Relaxed surfaces of AlGaF6 (R-3)

Miller indices refer to the conventional cell with roughly a = 5.0 Å, c = 12.7 Å. A slab's termination, or an adsorbate's site, needn't be the most stable one. Unless it was free, the lattice is the bulk crystal's, which may come from another functional.

A (11-26) slab (7 Al, 42 F and 7 Ga atoms), relaxed in r2SCAN:
56
Lattice="7.088 0 0 -3.3923 7.7863 0 0 0 24.4865" pbc="T T F"
F 0.613 7.169 5.943
F 6.013 0.195 7.158
F 2.21 0.563 7.187
Al 4.093 0.293 7.303
F 0.589 2.607 7.431
F 4.299 1.951 7.74
F 3.445 4.471 7.68
Ga 0.521 0.725 7.849
F -1.202 3.84 8.847
F -2.552 6.974 8.878
F 0.532 7.42 8.909
Ga 3.99 3.443 8.988
Al 0.452 3.272 9.162
F -0.215 1.536 9.322
F 2.183 2.719 9.315
F 1.001 4.976 9.356
F 3.853 4.84 10.285
F 4.483 2.357 10.492
F 2.576 6.973 10.472
Al -2.774 6.516 10.643
Ga 0.788 6.451 10.569
F -1.032 6.041 10.707
F 0.309 3.164 10.947
F 1.096 0.414 11.072
F 3.872 0.196 11.651
F 1.147 5.398 12.082
Ga 0.759 1.875 12.243
Al 4.303 1.875 12.243
F 2.573 2.364 12.167
F 6.032 1.385 12.32
F 4.066 6.137 12.404
F 4.733 3.553 12.836
F 0.421 3.335 13.414
F 1.208 0.585 13.539
Al 0.899 5.02 13.843
F -0.843 5.495 13.78
Ga 4.424 5.084 13.917
F 4.122 1.392 13.994
F 2.637 4.562 14.014
F 1.36 6.696 14.201
F 4.212 6.559 15.13
F 6.422 1.03 15.171
F 1.733 2.213 15.165
Al 1.065 0.477 15.324
Ga 4.615 0.306 15.498
F 4.681 4.115 15.577
F 0.677 4.561 15.608
F -0.673 7.696 15.639
Ga 0.996 3.024 16.637
F 4.306 1.798 16.746
F 1.768 7.064 16.806
F 0.928 1.142 17.055
Al 4.512 3.456 17.183
F -0.693 3.186 17.3
F 2.592 3.554 17.329
F 4.6 4.366 18.544
